Relaxed structures from a DFT study of C on As's site at the As core of the Lomer edge dislocation in GaAs (F-43m)

They can include metastable forms and reference structures, such as a clean host or a free molecule. Learned potentials proposed many of the starting structures, and made any amorphous part.

The defect in the dipole's cell (As279CGa280, charge +1), relaxed in r2SCAN:
560
Lattice="19.9079 -20.1493 -2.0116 19.9108 20.1493 1.9971 0 0 16.0337" pbc="T T T"
Ga 19.93 -18.001 -0.006
As 22.033 -16.567 -0.012
As 18.059 -16.501 -0.012
Ga 20.446 -12.251 -0.012
Ga 24.438 -12.287 -0.012
Ga 16.546 -12.148 -0.009
Ga 12.635 -11.978 0.001
As 26.515 -10.887 -0.011
As 18.533 -10.757 -0.011
As 22.459 -10.814 -0.013
As 10.618 -10.666 -0.004
As 14.641 -10.672 -0.009
Ga 8.618 -6.67 0
Ga 12.604 -6.671 -0.009
Ga 16.514 -6.562 -0.01
Ga 20.386 -6.478 -0.01
Ga 24.396 -6.465 -0.009
Ga 28.48 -6.374 -0.009
Ga 32.574 -6.367 -0.009
As 10.614 -5.364 -0.004
As 6.71 -5.223 0
As 14.514 -5.223 -0.006
As 18.371 -5.035 -0.008
As 22.332 -5.026 -0.008
As 26.37 -4.968 -0.006
As 34.661 -4.932 0.016
As 30.526 -4.847 -0.005
Ga 9.39 -1.244 -0.005
Ga 11.826 -1.245 -0.001
Ga 5.536 -0.824 -0.002
Ga 15.684 -0.824 -0.005
Ga 1.519 -0.74 0
Ga 19.706 -0.742 -0.007
Ga 23.749 -0.696 -0.008
Ga 37.291 -0.685 -0.011
Ga 27.852 -0.615 -0.007
Ga 33.17 -0.612 -0.009
As 19.515 -19.4 1.995
Ga 18.288 -15.092 1.993
Ga 22.256 -15.143 1.992
As 20.328 -13.671 1.992
As 24.348 -13.742 1.991
As 16.466 -13.519 1.995
Ga 18.541 -9.365 1.994
Ga 22.468 -9.369 1.992
Ga 26.51 -9.393 1.994
Ga 10.614 -9.325 2
Ga 14.638 -9.329 1.994
As 8.603 -8.011 2.004
As 12.629 -8.012 1.996
As 16.589 -7.929 1.995
As 20.48 -7.902 1.994
As 24.474 -7.928 1.994
As 28.516 -7.873 1.995
Ga 10.606 -4.033 2
Ga 6.825 -3.862 2.006
Ga 14.392 -3.862 1.997
Ga 18.176 -3.624 1.996
Ga 22.153 -3.594 1.997
Ga 26.248 -3.509 2
Ga 34.759 -3.444 2.027
Ga 30.55 -3.328 1.989
As 8.78 -2.519 1.997
As 12.439 -2.52 2.006
As 5.099 -2.215 2.001
As 16.122 -2.214 2
As 20.065 -2.146 1.997
As 24.081 -2.116 1.995
As 36.959 -2.102 1.994
As 28.253 -2.018 1.994
Ga 8.18 1.904 1.999
Ga 13.043 1.904 2.004
Ga 4.043 2.097 2.002
Ga 17.186 2.094 2.002
Ga 21.214 2.144 2.003
Ga 25.167 2.199 2.009
Ga 35.905 2.222 2.01
As 10.615 3.1 2.001
As 6.236 3.46 1.998
As 14.995 3.456 2.005
As 19.111 3.578 2.004
As 23.095 3.634 2.002
As 26.826 3.905 2.017
As 34.195 3.873 2.031
As 30.588 4.251 2.022
Ga 8.604 7.717 2.001
Ga 12.632 7.718 2.002
Ga 16.702 7.862 2.004
Ga 20.693 7.898 2.003
Ga 24.595 8.004 2
Ga 28.512 8.174 1.994
As 10.617 9.241 2.002
As 14.626 9.265 2.003
As 18.679 9.336 2.004
As 22.607 9.393 2.001
As 26.504 9.476 1.997
Ga 24.622 13.586 2
Ga 16.73 13.708 2.013
Ga 20.748 13.675 2.001
As 18.803 15.13 2.001
As 22.765 15.112 1.998
As 32.761 -1.909 2.059
Ga 28.863 2.646 2.062
Ga 32.201 2.513 2.331
Ga 19.929 -18.001 3.995
As 22.032 -16.567 3.995
As 18.059 -16.501 3.998
Ga 20.446 -12.251 3.996
Ga 24.438 -12.287 3.996
Ga 16.546 -12.148 3.998
Ga 12.635 -11.978 3.994
As 26.515 -10.887 3.997
As 18.533 -10.757 3.998
As 22.459 -10.814 3.996
As 10.618 -10.666 4.004
As 14.641 -10.673 3.999
Ga 8.618 -6.67 4.009
Ga 12.604 -6.671 4
Ga 16.514 -6.562 3.999
Ga 20.385 -6.479 3.998
Ga 24.395 -6.467 3.998
Ga 28.486 -6.368 3.997
Ga 32.564 -6.363 3.997
As 10.614 -5.364 4.005
As 6.71 -5.223 4.008
As 14.514 -5.223 4.002
As 18.371 -5.036 4
As 22.332 -5.027 4
As 26.37 -4.972 3.998
As 34.665 -4.95 3.996
As 30.523 -4.833 3.997
Ga 9.39 -1.242 4.003
Ga 11.827 -1.244 4.007
Ga 5.531 -0.823 4.006
Ga 15.691 -0.823 4.003
Ga 1.503 -0.736 4.007
Ga 19.726 -0.74 4.002
Ga 23.804 -0.694 4.001
Ga 37.248 -0.676 3.994
Ga 28.005 -0.577 3.999
Ga 32.895 -0.243 3.996
As 7.735 0.52 4.001
As 13.489 0.517 4.009
As 3.654 0.694 4.004
As 17.575 0.691 4.005
As 21.63 0.743 4.003
As 25.717 0.814 4.001
As 35.361 0.844 3.993
As 29.651 1.304 3.997
C 31.728 1.42 3.997
Ga 10.617 4.631 4.005
Ga 6.405 4.907 4.003
Ga 14.827 4.904 4.007
Ga 18.884 5.003 4.006
Ga 22.857 5.05 4.004
Ga 26.691 5.299 4
Ga 34.372 5.284 3.994
Ga 30.516 5.579 3.997
As 8.583 6.208 4.004
As 12.651 6.208 4.006
As 16.793 6.404 4.008
As 20.816 6.473 4.007
As 24.675 6.628 4.003
As 32.536 6.836 3.995
As 28.515 6.85 3.999
Ga 10.619 10.749 4.005
Ga 14.631 10.76 4.007
Ga 18.668 10.787 4.007
Ga 22.596 10.787 4.005
Ga 26.504 10.818 4.003
As 16.661 12.231 4.008
As 20.656 12.249 4.005
As 24.552 12.217 4.004
As 12.625 12.28 4.006
Ga 22.955 16.525 4.003
Ga 18.976 16.564 4.005
As 21.068 18.005 4.001
Ga 32.201 2.513 5.663
As 32.761 -1.91 5.932
Ga 28.863 2.646 5.934
As 19.535 -19.4 6.001
Ga 18.286 -15.095 6
Ga 22.254 -15.144 5.999
As 20.324 -13.672 6
As 24.346 -13.743 5.999
As 16.446 -13.543 5.986
Ga 18.542 -9.365 6.002
Ga 22.467 -9.369 6.001
Ga 26.51 -9.394 6.001
Ga 10.615 -9.327 6.008
Ga 14.637 -9.33 6.002
As 8.603 -8.012 6.013
As 12.628 -8.012 6.005
As 16.588 -7.93 6.004
As 20.48 -7.902 6.003
As 24.474 -7.929 6.002
As 28.516 -7.873 6
Ga 10.606 -4.034 6.009
Ga 6.825 -3.862 6.014
Ga 14.392 -3.862 6.005
Ga 18.176 -3.624 6.004
Ga 22.152 -3.595 6.003
Ga 26.248 -3.509 5.997
Ga 34.76 -3.444 5.966
Ga 30.549 -3.328 6.006
As 8.78 -2.519 6.005
As 12.439 -2.52 6.014
As 5.099 -2.215 6.01
As 16.122 -2.214 6.009
As 20.065 -2.146 6.006
As 24.081 -2.117 6.006
As 36.959 -2.103 5.994
As 28.253 -2.018 6.003
Ga 8.18 1.905 6.006
Ga 13.043 1.904 6.011
Ga 4.043 2.097 6.008
Ga 17.186 2.094 6.008
Ga 21.215 2.143 6.003
Ga 25.167 2.199 5.993
Ga 35.905 2.222 5.974
As 10.615 3.1 6.009
As 6.236 3.46 6.005
As 14.995 3.455 6.012
As 19.111 3.577 6.01
As 23.096 3.634 6.006
As 26.827 3.905 5.982
As 34.195 3.873 5.958
As 30.588 4.251 5.973
Ga 8.604 7.717 6.008
Ga 12.631 7.717 6.009
Ga 16.702 7.862 6.011
Ga 20.694 7.898 6.01
Ga 24.595 8.004 6.007
Ga 28.512 8.174 6.005
As 10.617 9.241 6.009
As 14.626 9.264 6.01
As 18.679 9.336 6.011
As 22.607 9.393 6.009
As 26.504 9.476 6.01
Ga 24.622 13.586 6.009
Ga 16.735 13.7 6.009
Ga 20.748 13.675 6.008
As 18.803 15.128 6.007
As 22.765 15.112 6.007
As 31.78 1.384 7.9
Ga 19.938 -18.003 8.006
As 22.036 -16.566 8.004
As 18.062 -16.51 8.004
Ga 20.444 -12.253 8.005
Ga 24.437 -12.287 8.003
Ga 16.537 -12.162 7.993
Ga 12.635 -11.981 8.007
As 26.514 -10.887 8.004
As 18.525 -10.766 8.001
As 22.457 -10.815 8.004
As 10.618 -10.672 8.01
As 14.64 -10.676 8.006
Ga 8.618 -6.672 8.018
Ga 12.604 -6.673 8.01
Ga 16.514 -6.563 8.007
Ga 20.384 -6.481 8.008
Ga 24.395 -6.466 8.005
Ga 28.48 -6.374 8.004
Ga 32.574 -6.367 8.004
As 10.614 -5.365 8.014
As 6.711 -5.224 8.017
As 14.514 -5.223 8.011
As 18.371 -5.036 8.008
As 22.331 -5.027 8.007
As 26.37 -4.969 8.003
As 34.662 -4.933 7.977
As 30.526 -4.847 7.999
Ga 9.39 -1.243 8.011
Ga 11.826 -1.245 8.015
Ga 5.536 -0.823 8.014
Ga 15.684 -0.823 8.012
Ga 1.518 -0.739 8.014
Ga 19.707 -0.741 8.01
Ga 23.75 -0.697 8.009
Ga 37.291 -0.685 7.999
Ga 27.851 -0.614 8.005
Ga 33.172 -0.612 7.999
As 7.738 0.52 8.009
As 13.486 0.518 8.018
As 3.662 0.694 8.012
As 17.565 0.692 8.014
As 21.602 0.746 8.011
As 25.641 0.818 8.007
As 35.403 0.829 7.987
As 29.301 1.352 7.985
Ga 10.616 4.631 8.013
Ga 6.404 4.906 8.01
Ga 14.827 4.904 8.015
Ga 18.886 5.003 8.013
Ga 22.861 5.049 8.009
Ga 26.707 5.282 7.987
Ga 34.336 5.261 7.959
Ga 30.554 5.545 7.978
As 8.582 6.208 8.012
As 12.651 6.208 8.014
As 16.795 6.403 8.015
As 20.819 6.472 8.013
As 24.689 6.618 8.003
As 28.542 6.818 7.993
As 32.539 6.842 7.998
Ga 10.619 10.749 8.013
Ga 14.631 10.76 8.012
Ga 18.668 10.786 8.014
Ga 22.595 10.787 8.013
Ga 26.503 10.819 8.014
As 16.661 12.23 8.01
As 20.656 12.249 8.012
As 24.552 12.217 8.013
As 12.625 12.28 8.011
Ga 22.955 16.524 8.011
Ga 18.976 16.564 8.009
As 21.069 18.004 8.008
As 19.539 -19.4 10.012
Ga 18.286 -15.1 10.01
Ga 22.256 -15.144 10.009
As 20.325 -13.674 10.009
As 24.347 -13.742 10.008
As 16.469 -13.52 10.011
Ga 18.534 -9.375 10.01
Ga 22.466 -9.369 10.008
Ga 26.508 -9.395 10.009
Ga 10.614 -9.334 10.017
Ga 14.638 -9.334 10.011
As 8.604 -8.016 10.021
As 12.627 -8.017 10.013
As 16.587 -7.932 10.011
As 20.474 -7.909 10.01
As 24.473 -7.928 10.009
As 28.515 -7.876 10.008
Ga 10.606 -4.034 10.017
Ga 6.827 -3.862 10.022
Ga 14.391 -3.862 10.013
Ga 18.173 -3.625 10.012
Ga 22.146 -3.597 10.012
Ga 26.238 -3.518 10.01
Ga 34.808 -3.511 10.004
Ga 30.53 -3.363 10.01
As 8.781 -2.519 10.013
As 12.439 -2.52 10.022
As 5.102 -2.215 10.018
As 16.12 -2.214 10.017
As 20.06 -2.146 10.014
As 24.071 -2.116 10.013
As 36.972 -2.109 10.004
As 28.234 -2.02 10.011
As 32.81 -2.015 10.01
Ga 8.181 1.905 10.015
Ga 13.04 1.904 10.02
Ga 4.046 2.097 10.017
Ga 17.18 2.095 10.017
Ga 21.201 2.145 10.015
Ga 25.143 2.203 10.011
Ga 35.909 2.2 9.993
Ga 28.806 2.673 9.997
Ga 32.261 2.673 9.957
As 10.615 3.101 10.018
As 6.237 3.461 10.014
As 14.991 3.457 10.021
As 19.102 3.58 10.019
As 23.079 3.638 10.017
As 26.784 3.931 10.008
As 34.276 3.936 9.998
As 30.533 4.277 10.002
Ga 8.603 7.716 10.017
Ga 12.632 7.717 10.017
Ga 16.703 7.862 10.018
Ga 20.695 7.897 10.017
Ga 24.6 7.998 10.009
Ga 28.52 8.153 10.001
As 10.617 9.24 10.017
As 14.627 9.264 10.017
As 18.681 9.335 10.017
As 22.612 9.389 10.014
As 26.514 9.463 10.011
Ga 24.623 13.584 10.019
Ga 16.731 13.708 10.005
Ga 20.749 13.674 10.016
As 18.804 15.129 10.013
As 22.766 15.111 10.015
Ga 19.938 -18.002 12.017
As 22.036 -16.566 12.013
As 18.062 -16.51 12.016
Ga 20.445 -12.252 12.013
Ga 24.437 -12.287 12.013
Ga 16.537 -12.161 12.029
Ga 12.635 -11.981 12.022
As 26.515 -10.887 12.014
As 18.525 -10.765 12.019
As 22.458 -10.814 12.012
As 10.618 -10.672 12.023
As 14.64 -10.676 12.017
Ga 8.619 -6.672 12.024
Ga 12.604 -6.673 12.015
Ga 16.513 -6.563 12.015
Ga 20.382 -6.482 12.013
Ga 24.392 -6.469 12.014
Ga 28.475 -6.38 12.014
Ga 32.577 -6.378 12.014
As 10.614 -5.365 12.021
As 6.712 -5.225 12.024
As 14.514 -5.224 12.018
As 18.37 -5.037 12.016
As 22.328 -5.029 12.015
As 26.366 -4.974 12.015
As 34.68 -4.967 12.013
As 30.524 -4.857 12.014
Ga 9.39 -1.243 12.02
Ga 11.826 -1.245 12.024
Ga 5.537 -0.824 12.023
Ga 15.682 -0.823 12.02
Ga 1.522 -0.74 12.024
Ga 19.704 -0.742 12.018
Ga 23.745 -0.698 12.017
Ga 37.301 -0.694 12.011
Ga 27.839 -0.618 12.016
Ga 33.211 -0.613 12.012
As 7.739 0.521 12.018
As 13.485 0.518 12.026
As 3.663 0.694 12.021
As 17.563 0.692 12.022
As 21.598 0.747 12.02
As 25.635 0.82 12.018
As 35.415 0.827 12.01
As 29.295 1.351 12.014
As 31.779 1.367 12.014
Ga 10.616 4.632 12.022
Ga 6.404 4.907 12.02
Ga 14.825 4.905 12.024
Ga 18.881 5.005 12.023
Ga 22.853 5.052 12.022
Ga 26.688 5.299 12.016
Ga 34.367 5.298 12.011
Ga 30.535 5.566 12.014
As 8.582 6.209 12.021
As 12.65 6.209 12.023
As 16.792 6.405 12.025
As 20.813 6.476 12.024
As 24.674 6.63 12.02
As 28.527 6.833 12.016
As 32.536 6.841 12.012
Ga 10.619 10.748 12.021
Ga 14.635 10.758 12.021
Ga 18.668 10.788 12.019
Ga 22.6 10.782 12.021
Ga 26.51 10.806 12.02
As 16.662 12.235 12.013
As 20.66 12.246 12.02
As 24.558 12.209 12.02
As 12.628 12.277 12.018
Ga 22.96 16.524 12.019
Ga 18.988 16.559 12.018
As 21.075 18.005 12.016
As 19.536 -19.4 14.021
Ga 18.286 -15.095 14.02
Ga 22.254 -15.144 14.019
As 20.324 -13.672 14.017
As 24.346 -13.742 14.016
As 16.446 -13.543 14.036
Ga 18.542 -9.365 14.019
Ga 22.468 -9.368 14.018
Ga 26.509 -9.395 14.019
Ga 10.615 -9.327 14.026
Ga 14.637 -9.33 14.02
As 8.603 -8.012 14.029
As 12.628 -8.012 14.021
As 16.588 -7.93 14.02
As 20.48 -7.902 14.019
As 24.474 -7.928 14.02
As 28.515 -7.875 14.021
Ga 10.606 -4.034 14.025
Ga 6.827 -3.863 14.03
Ga 14.391 -3.863 14.021
Ga 18.173 -3.626 14.021
Ga 22.146 -3.597 14.02
Ga 26.237 -3.518 14.02
Ga 34.808 -3.511 14.022
Ga 30.53 -3.364 14.018
As 8.781 -2.52 14.022
As 12.439 -2.52 14.031
As 5.102 -2.215 14.026
As 16.12 -2.214 14.025
As 20.06 -2.146 14.022
As 24.071 -2.117 14.021
As 36.973 -2.109 14.018
As 28.234 -2.02 14.019
As 32.809 -2.016 14.015
Ga 8.181 1.905 14.024
Ga 13.04 1.904 14.029
Ga 4.046 2.096 14.026
Ga 17.18 2.095 14.026
Ga 21.2 2.145 14.025
Ga 25.143 2.203 14.027
Ga 35.91 2.2 14.027
Ga 28.806 2.674 14.031
As 10.615 3.101 14.026
As 6.237 3.461 14.023
As 14.991 3.457 14.03
As 19.102 3.58 14.028
As 23.078 3.638 14.026
As 26.783 3.931 14.024
As 34.277 3.937 14.024
As 30.534 4.277 14.026
Ga 8.603 7.717 14.026
Ga 12.633 7.718 14.027
Ga 16.703 7.863 14.029
Ga 20.692 7.901 14.029
Ga 24.599 7.998 14.031
Ga 28.52 8.153 14.032
As 10.618 9.242 14.026
As 14.628 9.266 14.027
As 18.678 9.342 14.028
As 22.611 9.39 14.029
As 26.513 9.463 14.028
Ga 24.625 13.583 14.022
Ga 16.746 13.687 14.025
Ga 20.753 13.673 14.024
As 18.808 15.126 14.023
As 22.769 15.11 14.021
Ga 32.262 2.674 14.069
As 7.738 0.52 16.026
As 13.486 0.518 16.034
As 3.662 0.694 16.03
As 17.565 0.691 16.031
As 21.601 0.746 16.029
As 25.641 0.817 16.029
As 35.402 0.828 16.032
As 29.301 1.353 16.043
Ga 10.617 4.632 16.031
Ga 6.404 4.907 16.028
Ga 14.827 4.904 16.033
Ga 18.886 5.003 16.033
Ga 22.86 5.05 16.033
Ga 26.707 5.282 16.046
Ga 30.554 5.546 16.05
As 8.582 6.209 16.03
As 12.651 6.209 16.031
As 16.795 6.405 16.034
As 20.818 6.474 16.033
As 24.688 6.619 16.036
As 28.542 6.819 16.039
As 32.539 6.842 16.026
Ga 10.619 10.748 16.031
Ga 14.634 10.759 16.032
Ga 18.666 10.789 16.036
Ga 22.595 10.787 16.031
Ga 26.503 10.819 16.026
As 16.66 12.236 16.039
As 24.551 12.217 16.028
As 12.628 12.277 16.033
As 20.656 12.25 16.03
Ga 22.96 16.523 16.027
Ga 18.988 16.559 16.028
As 21.076 18.004 16.025
As 31.779 1.385 16.128
Ga 34.336 5.261 16.063
